Relaxed structures: RaMnSbF

Films of RaMnSbF with (100) faces were cut to different thicknesses. Each has the bulk's composition, and bare surfaces. Indices refer to the conventional cell of the ordered crystal (P4/nmm). The in-plane lattice was held at the bulk's, and all atoms relaxed.

The (100) surface of RaMnSbF (P4/nmm), 4.5 Å film, spin-polarized, not the ground state, relaxed in PBEsol:
8
Lattice="4.4979 0 0 0 9.6787 0 0 0 15.2488" pbc="T T F"
Sb 0 0.915 5.98
F 2.249 5.314 6.722
Mn 2.249 0.009 6.831
Ra 0 6.57 7.076
Ra 2.249 3.109 8.173
Mn 0 9.67 8.418
F 0 4.365 8.527
Sb 2.249 8.764 9.269

The (100) surface of RaMnSbF (P4/nmm), 6.7 Å film, spin-polarized, not the ground state, relaxed in PBEsol:
12
Lattice="4.4979 0 0 0 9.6787 0 0 0 17.4977" pbc="T T F"
F 2.249 5.057 6.468
Ra 0 6.318 6.492
Sb 0 1.212 6.594
Mn 2.249 0.297 7.397
Ra 2.249 3.422 8.749
F 0 4.904 8.749
Sb 2.249 7.802 8.749
Mn 0 9.444 8.749
Mn 2.249 0.297 10.101
Sb 0 1.212 10.903
F 2.249 5.057 11.03
Ra 0 6.318 11.006

The (100) surface of RaMnSbF (P4/nmm), 9.0 Å film, spin-polarized, not the ground state, relaxed in PBEsol:
16
Lattice="4.4979 0 0 0 9.6787 0 0 0 19.7465" pbc="T T F"
F 2.249 5.714 6.329
Ra 0 6.987 6.588
Sb 0 1.082 6.925
Mn 2.249 0.218 7.883
Ra 2.249 3.798 8.325
F 0 5.159 8.468
Mn 0 9.269 9.237
Sb 2.249 7.765 9.375
Sb 0 1.914 10.371
Mn 2.249 0.409 10.509
F 2.249 4.52 11.279
Ra 0 5.881 11.422
Mn 0 9.46 11.863
Sb 2.249 8.597 12.822
Ra 2.249 2.692 13.159
F 0 3.965 13.418
